Relaxed crystal structures

MgCl2 (R-3m), no spin, relaxed in PBE:
{"group": "R-3m", "cell": {"a": 3.675, "c": 20.357}, "sites": [["Mg", "3a", 0, 0, 0], ["Cl", "6c", 0, 0, 0.2659]]}

MnO2 (R-3m), relaxed in PBE:
{"group": "R-3m", "cell": {"a": 2.871, "c": 16.281}, "sites": [["Mn", "3a", 0, 0, 0], ["O", "6c", 0, 0, 0.2746]]}

NiF2 (R-3m), relaxed in PBE:
{"group": "R-3m", "cell": {"a": 3.102, "c": 14.962}, "sites": [["Ni", "3a", 0, 0, 0], ["F", "6c", 0, 0, 0.268]]}

MnF2 (Fm-3m), relaxed in PBE:
{"group": "Fm-3m", "cell": {"a": 5.228}, "sites": [["Mn", "4a", 0, 0, 0], ["F", "8c", 0.25, 0.25, 0.25]]}

MgF2 (R-3m), no spin, relaxed in PBE:
{"group": "R-3m", "cell": {"a": 3.12, "c": 14.115}, "sites": [["Mg", "3a", 0, 0, 0], ["F", "6c", 0, 0, 0.267]]}
